Relaxed structures: R-3m RbHoO2(10-14) on I-42d CuInS2(101)

4 cells of RbHoO2(10-14) on 3 of CuInS2(101), with [1-210] along [11-1]; the film is strained by −0.7% and −1.8% in the plane and +0.9% along its normal. The learned potential PET-MAD placed the film on the substrate, for up to three pairs of terminations. DFT then relaxed up to 6 Å on each side of the interface, with the rest of the substrate held and the rest of the film rigid, and the same atoms of each slab alone.

The interface (30 Cu, 32 Ho, 30 In, 64 O, 32 Rb and 60 S atoms), relaxed in r2SCAN+rVV10:
248
Lattice="-2.7485 6.1944 0 -13.7427 -6.1944 0 0 0 60.48" pbc="T T F"
S -12.278 -4.136 7.752
S -9.529 2.058 7.752
S -4.032 2.058 7.752
Cu -13.749 -5.532 8.389
Cu -11 0.662 8.389
Cu -5.503 0.662 8.389
Cu -13.433 -2.775 9.04
Cu -7.936 -2.775 9.04
Cu -5.187 3.42 9.04
S -12.501 -0.626 9.22
S -7.004 -0.626 9.22
S -1.507 -0.626 9.22
In -11.098 -4.754 9.8
In -8.35 1.441 9.8
In -2.853 1.441 9.8
S -15.016 -2.957 10.584
S -9.519 -2.957 10.584
S -6.77 3.237 10.584
In -10.993 -1.04 11.168
In -5.496 -1.04 11.168
In -2.747 5.154 11.168
S -12.349 -5.336 11.908
S -9.6 0.859 11.908
S -4.103 0.859 11.908
Cu -13.73 -3.565 12.391
Cu -8.233 -3.566 12.391
Cu -5.484 2.629 12.391
S -12.528 -1.709 13.002
S -7.031 -1.709 13.002
S -4.282 4.486 13.002
Cu -13.743 0.145 13.618
Cu -8.246 0.145 13.618
Cu -2.749 0.145 13.618
S -9.62 -4.267 14.091
S -6.871 1.927 14.091
S -1.374 1.927 14.091
In -10.994 -2.343 14.85
In -5.497 -2.343 14.85
In -2.749 3.852 14.85
S -14.957 -0.489 15.465
S -9.46 -0.489 15.465
S -3.963 -0.489 15.465
In -13.743 -4.83 16.081
In -10.994 1.364 16.081
In -5.497 1.364 16.081
S -12.368 -2.906 16.84
S -6.871 -2.906 16.84
S -4.123 3.289 16.84
Cu -13.743 -1.123 17.313
Cu -8.246 -1.123 17.313
Cu -2.748 -1.123 17.313
S -12.528 0.73 17.929
S -7.031 0.73 17.929
S -1.534 0.73 17.929
Cu -10.994 -3.611 18.544
Cu -8.246 2.584 18.544
Cu -2.749 2.584 18.544
S -15.117 -1.828 19.017
S -9.62 -1.828 19.017
S -4.123 -1.828 19.017
In -13.743 -6.098 19.776
In -10.994 0.097 19.776
In -5.497 0.096 19.776
S -12.209 -4.244 20.392
S -9.46 1.95 20.392
S -3.963 1.95 20.392
In -13.743 -2.391 21.008
In -8.246 -2.391 21.008
In -5.497 3.803 21.008
S -12.368 -0.467 21.766
S -6.871 -0.467 21.766
S -1.374 -0.467 21.766
Cu -10.994 -4.878 22.239
Cu -8.246 1.316 22.239
Cu -2.749 1.316 22.239
S -9.78 -3.025 22.855
S -7.031 3.17 22.855
S -1.534 3.17 22.855
Cu -10.994 -1.171 23.471
Cu -5.497 -1.171 23.471
Cu -2.749 5.023 23.471
S -15.117 0.611 23.943
S -9.62 0.611 23.943
S -4.123 0.611 23.943
In -13.743 -3.659 24.702
In -8.246 -3.659 24.702
In -5.497 2.536 24.702
S -12.209 -1.805 25.318
S -6.712 -1.805 25.318
S -3.963 4.389 25.318
In -13.743 0.048 25.934
In -8.246 0.048 25.934
In -2.749 0.048 25.934
S -9.668 -4.203 26.666
S -6.856 1.956 26.688
S -1.362 1.967 26.718
Cu -11.06 -2.453 27.242
Cu -5.479 -2.439 27.158
Cu -2.713 3.81 27.239
S -9.807 -0.576 27.732
S -4.264 -0.593 27.767
S -15.221 -0.535 27.849
Cu -11.159 1.179 28.399
Cu -13.768 -4.875 28.537
Cu -5.582 1.172 28.453
S -9.719 2.967 28.699
S -4.249 3.037 28.805
S -12.373 -3.105 29.016
In -8.224 -1.244 29.538
In -2.757 -1.148 29.679
In -13.565 -1.017 29.738
In -2.101 2.736 29.916
In -7.822 2.557 30.153
S -6.633 0.488 30.358
S -1.159 0.545 30.434
S -12.187 0.837 30.387
In -11.053 -3.587 31.169
S -9.601 -1.643 31.415
S -15.027 -1.883 31.543
S -4.315 -1.781 31.454
O -11.632 -3.863 33.093
Rb -10.892 2.035 33.453
Rb -4.274 5.028 33.636
Rb -2.919 1.909 33.726
O -12.69 -0.602 34.082
Ho -13.36 -2.688 34.207
O -4.272 -0.514 34.217
O -5.648 2.532 34.169
Rb -9.729 -1.013 34.312
Ho -14.671 0.313 34.25
Ho -6.258 0.431 34.364
Ho -7.586 3.551 34.393
O -13.941 -4.87 34.515
O -15.33 -1.763 34.52
O -6.959 -1.754 34.525
O -8.354 1.381 34.502
O -13.231 -2.728 36.393
O -14.626 0.419 36.417
O -6.398 0.38 36.534
O -7.747 3.474 36.566
Ho -13.974 -4.885 36.746
Rb -11.882 -0.195 36.727
Rb -10.426 -3.311 36.765
Ho -15.338 -1.788 36.794
Ho -7.068 -1.79 36.779
Rb -3.554 -0.186 36.786
Ho -8.457 1.325 36.786
Rb -4.923 2.904 36.76
O -9.114 -0.84 37.06
O -10.496 2.262 37.064
O -2.212 2.293 37.07
O -3.575 5.367 37.074
O -13.952 -4.891 39.076
O -15.326 -1.793 39.076
O -7.08 -1.794 39.076
O -8.454 1.304 39.076
Rb -12.581 -2.389 39.347
Ho -9.143 -0.842 39.347
Rb -13.955 0.709 39.347
Rb -5.71 0.709 39.347
Ho -10.518 2.255 39.347
Ho -2.272 2.255 39.347
Rb -7.084 3.806 39.347
Ho -3.646 5.353 39.347
O -9.836 -2.987 39.616
O -11.21 0.11 39.616
O -2.964 0.11 39.616
O -4.339 3.208 39.616
O -9.18 -0.882 41.642
O -10.554 2.216 41.642
O -2.308 2.216 41.642
O -3.683 5.313 41.642
Rb -13.306 -4.574 41.913
Ho -9.869 -3.027 41.913
Rb -14.681 -1.477 41.913
Rb -6.435 -1.477 41.913
Ho -11.243 0.07 41.913
Ho -2.997 0.07 41.913
Rb -7.809 1.621 41.913
Ho -4.372 3.167 41.913
O -11.935 -2.075 42.183
O -13.309 1.022 42.183
O -5.064 1.022 42.183
O -6.438 4.12 42.183
O -9.905 -3.067 44.209
O -11.279 0.03 44.209
O -3.034 0.03 44.209
O -4.408 3.128 44.209
Ho -11.968 -2.115 44.48
Rb -8.534 -0.565 44.48
Ho -13.343 0.982 44.48
Ho -5.097 0.982 44.48
Rb -9.909 2.532 44.48
Rb -1.663 2.533 44.48
Ho -6.471 4.079 44.48
Rb -3.037 5.63 44.48
O -12.661 -4.26 44.749
O -14.035 -1.163 44.749
O -5.789 -1.163 44.749
O -7.163 1.934 44.749
O -12.005 -2.155 46.775
O -13.379 0.942 46.775
O -5.133 0.942 46.775
O -6.508 4.04 46.775
Ho -12.694 -4.301 47.046
Rb -9.26 -2.75 47.046
Ho -14.068 -1.203 47.046
Ho -5.822 -1.203 47.046
Rb -10.634 0.347 47.046
Rb -2.389 0.347 47.046
Ho -7.197 1.894 47.046
Rb -3.763 3.444 47.046
O -14.76 -3.348 47.316
O -16.134 -0.251 47.316
O -7.889 -0.251 47.316
O -9.263 2.846 47.316
O -12.735 -4.311 49.352
O -14.11 -1.213 49.352
O -5.864 -1.213 49.352
O -7.238 1.884 49.352
Ho -14.752 -3.356 49.659
Rb -11.413 -1.854 49.67
Ho -16.126 -0.259 49.659
Ho -7.881 -0.259 49.659
Rb -12.787 1.243 49.67
Rb -4.541 1.243 49.67
Ho -9.255 2.838 49.659
Rb -5.916 4.34 49.67
O -8.604 -2.437 49.887
O -9.979 0.661 49.887
O -1.733 0.661 49.887
O -3.107 3.758 49.887
O -14.868 -3.412 51.954
O -16.242 -0.315 51.954
O -7.997 -0.315 51.954
O -9.371 2.783 51.954
Ho -8.744 -2.501 52.071
Ho -10.119 0.596 52.071
Ho -1.873 0.596 52.071
Ho -3.247 3.693 52.071
O -10.712 -1.524 52.352
O -12.086 1.573 52.352
O -3.84 1.573 52.352
O -5.215 4.67 52.352
Rb -12.134 -4.032 52.676
Rb -13.508 -0.935 52.676
Rb -5.263 -0.935 52.676
Rb -6.637 2.162 52.676

The strained slab of R-3m RbHoO2(10-14) alone (32 Ho, 64 O and 32 Rb atoms), relaxed in r2SCAN+rVV10:
128
Lattice="-2.7485 6.1944 0 -13.7427 -6.1944 0 0 0 32" pbc="T T F"
Rb -9.66 -1.107 6.653
Rb -11.034 1.99 6.663
Rb -2.788 1.99 6.658
Rb -4.163 5.087 6.657
O -11.11 -3.63 6.925
O -12.484 -0.533 6.925
O -4.238 -0.533 6.925
O -5.613 2.565 6.925
Ho -13.067 -2.645 7.205
Ho -14.441 0.452 7.205
Ho -6.195 0.452 7.205
Ho -7.569 3.549 7.205
O -13.794 -4.825 7.306
O -15.168 -1.728 7.306
O -6.922 -1.727 7.306
O -8.296 1.37 7.306
O -13.204 -2.708 9.353
O -14.578 0.389 9.353
O -6.333 0.389 9.353
O -7.707 3.487 9.353
Ho -13.919 -4.882 9.583
Rb -10.393 -3.287 9.588
Ho -15.294 -1.784 9.583
Ho -7.048 -1.784 9.583
Rb -11.767 -0.191 9.588
Rb -3.521 -0.191 9.588
Ho -8.422 1.313 9.583
Rb -4.895 2.907 9.588
O -9.058 -0.825 9.86
O -10.432 2.272 9.86
O -2.187 2.272 9.86
O -3.561 5.369 9.86
O -13.916 -4.891 11.884
O -15.291 -1.794 11.884
O -7.045 -1.794 11.884
O -8.419 1.304 11.884
Rb -12.546 -2.389 12.155
Ho -9.108 -0.842 12.155
Rb -13.92 0.708 12.155
Rb -5.674 0.709 12.155
Ho -10.482 2.255 12.155
Ho -2.237 2.255 12.155
Rb -7.049 3.806 12.155
Ho -3.611 5.352 12.155
O -9.8 -2.987 12.424
O -11.175 0.11 12.424
O -2.929 0.11 12.424
O -4.303 3.207 12.424
O -9.145 -0.882 14.45
O -10.519 2.216 14.45
O -2.273 2.216 14.45
O -3.647 5.313 14.45
Rb -13.271 -4.574 14.721
Ho -9.834 -3.027 14.721
Rb -14.645 -1.477 14.721
Rb -6.399 -1.477 14.721
Ho -11.208 0.07 14.721
Ho -2.962 0.07 14.721
Rb -7.774 1.62 14.721
Ho -4.336 3.167 14.721
O -11.9 -2.075 14.991
O -13.274 1.022 14.991
O -5.029 1.022 14.991
O -6.403 4.12 14.991
O -9.87 -3.067 17.017
O -11.244 0.03 17.017
O -2.999 0.03 17.017
O -4.373 3.127 17.017
Ho -11.933 -2.115 17.288
Rb -8.499 -0.565 17.288
Ho -13.307 0.982 17.288
Ho -5.062 0.982 17.288
Rb -9.873 2.532 17.288
Rb -1.628 2.532 17.288
Ho -6.436 4.079 17.288
Rb -3.002 5.63 17.288
O -12.625 -4.26 17.557
O -13.999 -1.163 17.557
O -5.754 -1.163 17.557
O -7.128 1.934 17.557
O -11.97 -2.155 19.583
O -13.344 0.942 19.583
O -5.098 0.942 19.583
O -6.472 4.039 19.583
Ho -12.659 -4.301 19.854
Rb -9.225 -2.75 19.854
Ho -14.033 -1.203 19.854
Ho -5.787 -1.203 19.854
Rb -10.599 0.347 19.854
Rb -2.353 0.347 19.854
Ho -7.161 1.894 19.854
Rb -3.728 3.444 19.854
O -14.725 -3.348 20.123
O -16.099 -0.251 20.123
O -7.854 -0.251 20.123
O -9.228 2.846 20.123
O -12.7 -4.311 22.16
O -14.074 -1.213 22.16
O -5.829 -1.214 22.16
O -7.203 1.884 22.16
Ho -14.717 -3.356 22.467
Rb -11.377 -1.854 22.478
Ho -16.091 -0.259 22.467
Ho -7.846 -0.259 22.467
Rb -12.752 1.243 22.478
Rb -4.506 1.243 22.478
Ho -9.22 2.838 22.467
Rb -5.88 4.34 22.478
O -8.569 -2.437 22.695
O -9.943 0.66 22.695
O -1.698 0.661 22.695
O -3.072 3.758 22.695
O -14.833 -3.412 24.762
O -16.207 -0.315 24.762
O -7.962 -0.315 24.762
O -9.336 2.782 24.762
Ho -8.709 -2.501 24.879
Ho -10.083 0.596 24.879
Ho -1.838 0.596 24.879
Ho -3.212 3.693 24.879
O -10.676 -1.524 25.16
O -12.051 1.573 25.16
O -3.805 1.573 25.16
O -5.179 4.67 25.16
Rb -12.099 -4.033 25.484
Rb -13.473 -0.935 25.484
Rb -5.227 -0.935 25.484
Rb -6.602 2.162 25.484

The interface (30 Cu, 32 Ho, 30 In, 64 O, 32 Rb and 60 S atoms), relaxed in r2SCAN+rVV10:
248
Lattice="-2.7485 6.1944 0 -13.7427 -6.1944 0 0 0 60.48" pbc="T T F"
S -12.39 -0.529 7.669
S -6.893 -0.529 7.669
S -1.396 -0.528 7.669
S -14.881 -2.906 8.87
S -9.383 -2.906 8.87
S -6.635 3.288 8.87
In -13.353 1.217 8.953
In -7.856 1.217 8.953
In -2.358 1.217 8.953
In -10.977 -1.175 9.534
In -5.48 -1.175 9.534
In -2.731 5.019 9.534
S -12.477 -5.368 10.451
S -9.729 0.827 10.451
S -4.232 0.827 10.451
Cu -13.845 -3.522 10.809
Cu -8.348 -3.522 10.809
Cu -5.6 2.672 10.809
S -12.506 -1.733 11.453
S -7.009 -1.733 11.453
S -4.26 4.461 11.453
Cu -13.725 0.115 12.055
Cu -8.227 0.115 12.055
Cu -2.73 0.115 12.055
S -9.634 -4.272 12.565
S -6.885 1.922 12.565
S -1.388 1.922 12.565
In -10.994 -2.343 13.313
In -5.497 -2.343 13.313
In -2.749 3.852 13.313
S -14.957 -0.489 13.929
S -9.46 -0.489 13.929
S -3.963 -0.489 13.929
In -13.743 -4.83 14.544
In -10.994 1.364 14.544
In -5.497 1.364 14.544
S -12.368 -2.906 15.303
S -6.871 -2.906 15.303
S -4.123 3.289 15.303
Cu -13.743 -1.123 15.776
Cu -8.246 -1.123 15.776
Cu -2.748 -1.123 15.776
S -12.528 0.73 16.392
S -7.031 0.73 16.392
S -1.534 0.73 16.392
Cu -10.994 -3.611 17.008
Cu -8.246 2.584 17.008
Cu -2.749 2.584 17.008
S -15.117 -1.828 17.48
S -9.62 -1.828 17.48
S -4.123 -1.828 17.48
In -13.743 -6.098 18.239
In -10.994 0.097 18.239
In -5.497 0.096 18.239
S -12.209 -4.244 18.855
S -9.46 1.95 18.855
S -3.963 1.95 18.855
In -13.743 -2.391 19.471
In -8.246 -2.391 19.471
In -5.497 3.803 19.471
S -12.368 -0.467 20.229
S -6.871 -0.467 20.229
S -1.374 -0.467 20.229
Cu -10.994 -4.878 20.702
Cu -8.246 1.316 20.702
Cu -2.749 1.316 20.702
S -9.78 -3.025 21.318
S -7.031 3.17 21.318
S -1.534 3.17 21.318
Cu -10.994 -1.171 21.934
Cu -5.497 -1.171 21.934
Cu -2.749 5.023 21.934
S -15.117 0.611 22.407
S -9.62 0.611 22.407
S -4.123 0.611 22.407
In -13.743 -3.659 23.165
In -8.246 -3.659 23.165
In -5.497 2.536 23.165
S -12.209 -1.805 23.781
S -6.712 -1.805 23.781
S -3.963 4.389 23.781
In -13.743 0.048 24.397
In -8.246 0.048 24.397
In -2.749 0.048 24.397
S -9.62 -4.222 25.156
S -6.871 1.973 25.156
S -1.374 1.973 25.156
Cu -10.994 -2.439 25.629
Cu -5.497 -2.439 25.629
Cu -2.749 3.755 25.629
S -15.277 -0.586 26.244
S -9.78 -0.586 26.244
S -4.282 -0.586 26.244
Cu -10.977 1.284 26.845
Cu -13.743 -4.927 26.851
Cu -5.478 1.286 26.865
S -12.393 -3.126 27.291
S -9.61 3.058 27.349
S -4.069 3.037 27.357
In -8.282 -1.255 28.102
In -13.759 -1.232 28.117
In -5.472 4.958 28.063
S -12.29 0.705 28.638
S -1.174 0.587 28.71
S -6.801 0.682 28.66
In -11.207 -3.739 29.386
In -8.355 2.489 29.439
In -2.64 2.499 29.363
S -4.256 -1.653 30.049
S -9.797 -1.71 30.061
Cu -10.723 0.402 30.146
Cu -5.181 0.517 30.133
S -14.967 -1.836 30.232
Cu -16.055 0.119 30.178
Cu -5.443 3.258 30.738
Cu -8.33 -2.97 30.968
S -12.407 -4.425 31.342
S -3.947 1.875 31.348
S -9.598 1.779 31.435
Cu -13.933 -2.863 31.974
Rb -12.631 0.003 33.548
O -14.154 -2.689 33.822
Rb -4.423 -0.225 33.839
Rb -11.2 -3.167 34.087
Rb -5.793 2.896 34.054
O -15.496 0.393 34.247
O -7.216 0.426 34.202
O -8.588 3.539 34.251
Ho -7.799 -1.682 34.45
Ho -0.982 1.332 34.418
Ho -9.174 1.416 34.419
Ho -2.384 4.498 34.409
O -4.413 5.415 34.542
O -9.911 -0.757 34.567
O -11.289 2.341 34.561
O -3.013 2.321 34.613
O -7.941 -1.744 36.607
O -9.316 1.352 36.605
O -1.047 1.354 36.567
O -2.424 4.44 36.565
Rb -13.345 -2.288 36.729
Ho -10.018 -0.806 36.831
Rb -14.739 0.762 36.836
Rb -6.501 0.757 36.836
Ho -11.393 2.271 36.83
Ho -3.141 2.269 36.839
Rb -7.889 3.859 36.857
Ho -4.521 5.367 36.856
O -10.669 -2.958 37.109
O -12.039 0.135 37.131
O -3.766 0.13 37.124
O -5.149 3.241 37.115
O -10.013 -0.831 39.135
O -11.387 2.266 39.135
O -3.142 2.266 39.135
O -4.516 5.364 39.135
Rb -14.139 -4.523 39.406
Ho -10.702 -2.976 39.405
Rb -15.514 -1.426 39.406
Rb -7.268 -1.426 39.406
Ho -12.076 0.121 39.405
Ho -3.831 0.121 39.405
Rb -8.642 1.671 39.406
Ho -5.205 3.218 39.405
O -11.394 -5.121 39.675
O -12.768 -2.024 39.675
O -4.523 -2.024 39.675
O -5.897 1.073 39.675
O -10.738 -3.016 41.701
O -12.113 0.081 41.701
O -3.867 0.081 41.701
O -5.241 3.178 41.701
Ho -12.802 -2.064 41.972
Rb -9.368 -0.514 41.972
Ho -14.176 1.033 41.972
Ho -5.93 1.033 41.972
Rb -10.742 2.583 41.972
Rb -2.496 2.583 41.972
Ho -7.304 4.13 41.972
Rb -3.871 5.68 41.972
O -13.494 -4.209 42.241
O -14.868 -1.112 42.241
O -6.622 -1.112 42.241
O -7.997 1.985 42.241
O -12.838 -2.104 44.268
O -14.212 0.993 44.268
O -5.967 0.993 44.268
O -7.341 4.09 44.268
Ho -13.527 -4.25 44.538
Rb -10.093 -2.699 44.539
Ho -14.901 -1.152 44.538
Ho -6.656 -1.152 44.538
Rb -11.467 0.398 44.539
Rb -3.222 0.398 44.539
Ho -8.03 1.945 44.538
Rb -4.596 3.495 44.539
O -7.348 -3.297 44.808
O -8.722 -0.2 44.808
O -0.476 -0.2 44.808
O -1.851 2.897 44.808
O -13.563 -4.289 46.834
O -14.938 -1.192 46.834
O -6.692 -1.192 46.834
O -8.066 1.905 46.834
Rb -12.193 -1.787 47.105
Ho -8.755 -0.241 47.105
Rb -13.567 1.31 47.105
Rb -5.321 1.31 47.105
Ho -10.13 2.857 47.105
Ho -1.884 2.857 47.105
Rb -6.696 4.407 47.105
Ho -3.258 5.954 47.105
O -9.447 -2.385 47.374
O -10.822 0.712 47.374
O -2.576 0.712 47.374
O -3.95 3.809 47.374
O -8.797 -0.251 49.411
O -10.171 2.846 49.411
O -1.925 2.846 49.411
O -3.3 5.944 49.411
Rb -12.971 -3.989 49.729
Ho -9.439 -2.394 49.718
Rb -14.345 -0.892 49.729
Rb -6.1 -0.891 49.729
Ho -10.814 0.704 49.718
Ho -2.568 0.704 49.718
Rb -7.474 2.206 49.729
Ho -3.942 3.801 49.718
O -10.163 -4.571 49.946
O -11.537 -1.474 49.946
O -3.292 -1.474 49.946
O -4.666 1.623 49.946
O -9.555 -2.449 52.013
O -10.93 0.648 52.013
O -2.684 0.648 52.013
O -4.058 3.745 52.013
Ho -10.303 -4.636 52.13
Ho -11.677 -1.538 52.13
Ho -3.432 -1.538 52.13
Ho -4.806 1.559 52.13
O -12.27 -3.659 52.411
O -13.644 -0.561 52.411
O -5.399 -0.561 52.411
O -6.773 2.536 52.411
Rb -13.693 -6.167 52.734
Rb -15.067 -3.07 52.734
Rb -6.821 -3.07 52.734
Rb -8.196 0.027 52.734
